Relaxed structures from a DFT study of a vacancy of Ge next to interstitial F in Ge (Fd-3m); at the measured lattice

They can include metastable forms, forms that only their symmetry keeps from distorting, and reference structures, such as a clean host or a free molecule. Many lattices were held, and may come from another functional. Learned potentials proposed many of the starting structures, and made any amorphous part.

A supercell with the defect (1 F and 215 Ge atoms, charge -2, net moment 1 μB), relaxed in HSE06:
216
Lattice="-16.9712 0.0001 0 -0.0001 16.9732 0 0 0 -16.9735" pbc="T T T"
Ge -1.774 9.408 -16.491
Ge -16.353 11.706 -16.437
Ge -16.266 0.699 -16.268
Ge -10.61 0.699 -16.269
Ge -4.941 0.704 -16.267
Ge -13.434 3.53 -16.262
Ge -7.77 3.535 -16.269
Ge -2.118 3.545 -16.268
Ge -10.599 6.361 -16.263
Ge -4.924 6.394 -16.285
Ge -7.77 9.192 -16.266
Ge -10.611 12.014 -16.265
Ge -13.47 14.818 -16.29
Ge -7.777 14.843 -16.267
Ge -2.102 14.823 -16.273
Ge -16.253 6.377 -16.243
Ge -13.423 9.162 -16.245
Ge -4.925 11.986 -16.247
Ge -0.668 13.3 -14.964
Ge -12.021 2.113 -14.853
Ge -6.356 2.122 -14.854
Ge -0.706 2.123 -14.86
Ge -9.184 4.947 -14.851
Ge -3.535 4.962 -14.854
Ge -6.352 7.779 -14.852
Ge -0.754 7.812 -14.891
Ge -3.43 10.51 -14.947
Ge -9.187 10.606 -14.854
Ge -12.03 13.434 -14.858
Ge -6.352 13.426 -14.858
Ge -14.855 16.249 -14.858
Ge -9.192 16.26 -14.856
Ge -3.522 16.25 -14.859
Ge -14.849 4.943 -14.85
Ge -12.005 7.768 -14.842
Ge -14.839 10.596 -14.848
Ge -4.921 9.216 -13.472
Ge -2.133 11.996 -13.478
Ge -16.286 14.786 -13.499
Ge -13.439 0.699 -13.441
Ge -7.776 0.704 -13.445
Ge -2.118 0.701 -13.443
Ge -16.263 3.53 -13.432
Ge -10.606 3.528 -13.438
Ge -4.944 3.538 -13.442
Ge -13.434 6.358 -13.433
Ge -7.771 6.367 -13.439
Ge -2.105 6.372 -13.446
Ge -16.26 9.163 -13.449
Ge -10.6 9.191 -13.433
Ge -13.434 12.013 -13.435
Ge -7.773 12.018 -13.438
Ge -10.61 14.847 -13.443
Ge -4.946 14.844 -13.44
Ge -0.699 16.24 -12.052
Ge -14.85 2.114 -12.024
Ge -9.188 2.119 -12.027
Ge -3.53 2.122 -12.029
Ge -12.017 4.946 -12.019
Ge -6.356 4.954 -12.026
Ge -0.71 4.954 -12.028
Ge -14.849 7.774 -12.017
Ge -9.185 7.778 -12.019
Ge -3.534 7.782 -12.035
Ge -12.014 10.606 -12.02
Ge -6.353 10.601 -12.032
Ge -0.701 10.605 -12.045
Ge -14.855 13.432 -12.033
Ge -9.194 13.432 -12.029
Ge -3.521 13.424 -12.04
Ge -12.023 16.262 -12.03
Ge -6.362 16.265 -12.032
Ge -16.263 0.696 -10.615
Ge -10.611 0.705 -10.614
Ge -4.95 0.709 -10.617
Ge -13.437 3.529 -10.605
Ge -7.777 3.541 -10.614
Ge -2.119 3.541 -10.614
Ge -16.264 6.358 -10.604
Ge -10.605 6.365 -10.601
Ge -4.944 6.37 -10.61
Ge -13.435 9.188 -10.604
Ge -7.77 9.195 -10.609
Ge -2.118 9.194 -10.618
Ge -16.266 12.015 -10.612
Ge -10.605 12.017 -10.603
Ge -4.948 12.022 -10.617
Ge -13.439 14.848 -10.615
Ge -2.121 14.849 -10.618
Ge -7.781 14.851 -10.617
Ge -12.022 2.117 -9.191
Ge -6.362 2.127 -9.2
Ge -0.702 2.135 -9.207
Ge -14.848 4.949 -9.186
Ge -9.187 4.954 -9.191
Ge -3.53 4.957 -9.195
Ge -12.02 7.78 -9.186
Ge -6.356 7.782 -9.194
Ge -0.705 7.786 -9.196
Ge -14.852 10.605 -9.192
Ge -9.192 10.601 -9.194
Ge -3.533 10.608 -9.202
Ge -12.028 13.433 -9.197
Ge -6.365 13.437 -9.204
Ge -0.706 13.437 -9.203
Ge -14.851 16.259 -9.198
Ge -9.196 16.265 -9.201
Ge -3.534 16.269 -9.204
Ge -13.444 0.704 -7.778
Ge -7.783 0.712 -7.784
Ge -2.127 0.736 -7.809
Ge -16.263 3.541 -7.769
Ge -10.612 3.542 -7.778
Ge -4.95 3.545 -7.781
Ge -13.439 6.367 -7.772
Ge -7.776 6.373 -7.777
Ge -2.117 6.37 -7.773
Ge -16.266 9.193 -7.771
Ge -10.609 9.196 -7.771
Ge -4.941 9.195 -7.775
Ge -13.441 12.02 -7.775
Ge -7.785 12.025 -7.787
Ge -2.12 12.02 -7.787
Ge -16.265 14.844 -7.779
Ge -10.615 14.852 -7.782
Ge -4.957 14.857 -7.789
Ge -14.85 2.124 -6.358
Ge -9.196 2.129 -6.365
Ge -3.534 2.131 -6.368
Ge -12.022 4.957 -6.36
Ge -6.362 4.96 -6.365
Ge -14.852 7.782 -6.35
Ge -9.19 7.784 -6.36
Ge -12.031 10.604 -6.356
Ge -6.376 10.608 -6.379
Ge -0.709 10.614 -6.359
Ge -14.855 13.43 -6.356
Ge -9.2 13.436 -6.369
Ge -3.54 13.444 -6.382
Ge -12.029 16.265 -6.365
Ge -6.366 16.271 -6.37
Ge -0.701 16.318 -6.417
Ge -0.696 4.98 -6.34
Ge -3.517 7.789 -6.346
Ge -10.615 0.71 -4.951
Ge -4.958 0.719 -4.958
Ge -7.781 3.545 -4.95
Ge -10.614 12.021 -4.951
Ge -4.978 12.035 -4.975
Ge -7.788 14.857 -4.958
Ge -2.141 14.936 -5.035
Ge -16.265 0.707 -4.943
Ge -13.439 3.542 -4.947
Ge -2.12 3.546 -4.949
Ge -16.284 6.427 -4.884
Ge -10.609 6.371 -4.946
Ge -4.944 6.368 -4.943
Ge -13.47 9.217 -4.92
Ge -7.775 9.195 -4.942
Ge -2.084 9.187 -4.911
Ge -16.257 12.003 -4.924
Ge -13.437 14.844 -4.947
Ge -0.707 13.559 -3.659
Ge -3.591 10.591 -3.58
Ge -12.028 2.125 -3.533
Ge -6.365 2.132 -3.537
Ge -0.705 2.13 -3.537
Ge -14.852 4.961 -3.533
Ge -9.194 4.958 -3.532
Ge -3.519 4.968 -3.524
Ge -12.031 7.784 -3.535
Ge -6.348 7.788 -3.521
Ge -9.2 10.607 -3.535
Ge -12.023 13.43 -3.532
Ge -6.382 13.443 -3.542
Ge -14.852 16.256 -3.532
Ge -9.201 16.269 -3.536
Ge -3.545 16.286 -3.547
Ge -0.641 7.895 -3.382
Ge -14.92 10.549 -3.433
Ge -2.372 12.333 -2.394
Ge -13.441 0.702 -2.121
Ge -7.798 0.727 -2.129
Ge -2.124 0.715 -2.124
Ge -16.266 3.542 -2.116
Ge -10.612 3.538 -2.117
Ge -4.948 3.545 -2.122
Ge -13.437 6.366 -2.111
Ge -7.772 6.365 -2.117
Ge -2.124 6.404 -2.102
Ge -10.613 9.192 -2.116
Ge -4.917 9.169 -2.074
Ge -13.45 12.022 -2.127
Ge -7.785 12.018 -2.119
Ge -16.265 14.832 -2.109
Ge -10.615 14.85 -2.123
Ge -5.018 14.913 -2.138
Ge -16.401 9.417 -1.751
F -1.161 11.511 -1.348
Ge -14.853 2.121 -0.709
Ge -9.199 2.129 -0.703
Ge -3.533 2.13 -0.708
Ge -12.019 4.955 -0.702
Ge -6.354 4.959 -0.701
Ge -0.7 4.972 -0.704
Ge -14.855 7.791 -0.714
Ge -9.186 7.783 -0.707
Ge -12.033 10.607 -0.705
Ge -6.356 10.612 -0.711
Ge -14.914 13.346 -0.671
Ge -9.2 13.436 -0.707
Ge -3.638 13.521 -0.701
Ge -12.032 16.255 -0.706
Ge -6.402 16.306 -0.704
Ge -0.711 16.263 -0.716
Ge -3.426 7.858 -0.609
